Relaxed structures: InSb/InAs0.4375Sb0.5625 on InAs0.5Sb0.5(001)

Each layer is strained to the substrate's lattice, and an alloy is one quasirandom cell.

Bulk InAs0.4375Sb0.5625, strained in its (001) plane (7 As, 16 In and 9 Sb atoms), relaxed in r2SCAN+rVV10:
32
Lattice="8.9194 0 0 0 8.9194 0 0 0 12.7104" pbc="T T T"
In 0.023 4.459 0.605
In 0.095 0.009 0.689
In 4.448 4.345 0.708
In 4.356 0.106 0.792
As 2.191 0.047 2.318
Sb 6.718 0.037 2.332
Sb 2.2 4.431 2.335
Sb 6.729 4.42 2.332
In 2.225 6.796 3.829
In 2.132 2.142 3.946
In 6.686 6.69 3.971
In 6.804 2.225 4.085
As 0.063 2.212 5.591
Sb 4.416 2.214 5.588
Sb 0.052 6.702 5.584
Sb 4.401 6.706 5.587
In 0.097 0.1 7.175
In 0.11 4.355 7.153
In 4.353 0.002 7.289
In 4.341 4.458 7.263
As 2.187 0.03 8.803
Sb 6.721 0.032 8.782
As 2.188 4.427 8.8
Sb 6.72 4.425 8.785
In 2.135 6.688 10.231
In 2.217 2.229 10.328
In 6.806 6.701 10.409
In 6.687 2.213 10.507
As 0.044 2.214 11.886
As 4.405 2.204 11.88
As 0.064 6.711 11.892
Sb 4.42 6.705 11.891

A superlattice of the two layers (9 As, 48 In and 39 Sb atoms), relaxed in r2SCAN:
96
Lattice="8.9194 0 0 0 8.9194 0 0 0 39.3581" pbc="T T T"
In 8.915 0.075 0.842
In 0.025 4.378 0.798
In 4.467 0.005 0.92
In 4.433 4.455 0.873
Sb 2.208 4.443 2.549
Sb 6.709 4.445 2.5
Sb 2.21 0.014 2.553
Sb 6.713 0.015 2.562
In 2.229 2.229 4.247
In 6.69 2.248 4.231
In 2.209 6.689 4.214
In 6.713 6.672 4.199
Sb 4.464 2.233 5.916
Sb 8.915 2.234 5.919
Sb 4.465 6.685 5.873
Sb 8.917 6.685 5.916
In 8.917 -0.001 7.594
In 0 4.46 7.6
In 4.46 4.471 7.584
In 4.462 8.908 7.579
Sb 2.234 4.462 9.271
Sb 6.686 4.462 9.272
Sb 2.234 8.917 9.271
Sb 6.686 8.917 9.273
In 2.23 2.233 10.955
In 6.69 2.231 10.954
In 2.231 6.687 10.956
In 6.689 6.689 10.955
Sb 4.462 2.237 12.636
Sb 8.918 2.236 12.644
Sb 4.462 6.683 12.637
Sb 8.918 6.683 12.635
In 4.456 0.001 14.305
In 4.472 4.46 14.331
In 8.907 4.465 14.337
In 0.005 8.914 14.314
Sb 2.234 4.467 16
Sb 6.685 4.467 16.043
Sb 2.235 8.913 15.994
Sb 6.685 8.913 15.981
In 2.228 2.23 17.666
In 6.69 2.199 17.686
In 2.251 6.69 17.691
In 6.669 6.722 17.711
Sb 0.009 2.203 19.354
Sb 4.449 2.2 19.355
Sb 0.01 6.722 19.353
Sb 4.45 6.715 19.418
In 4.478 4.426 21.022
In 8.904 4.464 20.978
In 0.076 0.001 21.084
In 4.375 0.031 21.123
Sb 2.213 4.443 22.641
As 2.208 0.031 22.655
Sb 6.703 0.021 22.711
Sb 6.711 4.433 22.707
In 2.223 6.786 24.174
In 2.159 2.149 24.262
In 6.791 2.225 24.436
In 6.688 6.688 24.355
As 0.076 2.213 25.904
Sb 4.413 2.216 25.938
Sb 0.061 6.699 25.937
Sb 4.391 6.703 25.94
In 0.101 0.108 27.503
In 0.112 4.345 27.485
In 4.348 0.002 27.629
In 4.336 4.456 27.607
As 2.184 0.032 29.133
Sb 6.722 0.035 29.11
As 2.183 4.425 29.132
Sb 6.72 4.426 29.113
In 2.215 2.229 30.649
In 2.139 6.689 30.552
In 6.81 6.702 30.734
In 6.689 2.216 30.832
As 0.049 2.216 32.202
As 4.399 2.206 32.193
As 0.072 6.711 32.207
Sb 4.418 6.703 32.213
In 0.039 4.46 33.626
In 0.102 0.01 33.705
In 4.431 4.34 33.734
In 4.341 0.111 33.812
Sb 6.717 0.042 35.316
Sb 6.73 4.413 35.318
As 2.184 0.055 35.353
Sb 2.195 4.429 35.382
In 6.684 6.689 36.928
In 2.226 6.806 36.865
In 2.115 2.139 37.001
In 6.82 2.223 37.062
As 0.024 2.206 38.632
Sb 4.451 2.208 38.575
Sb 0.014 6.708 38.574
Sb 4.438 6.713 38.579
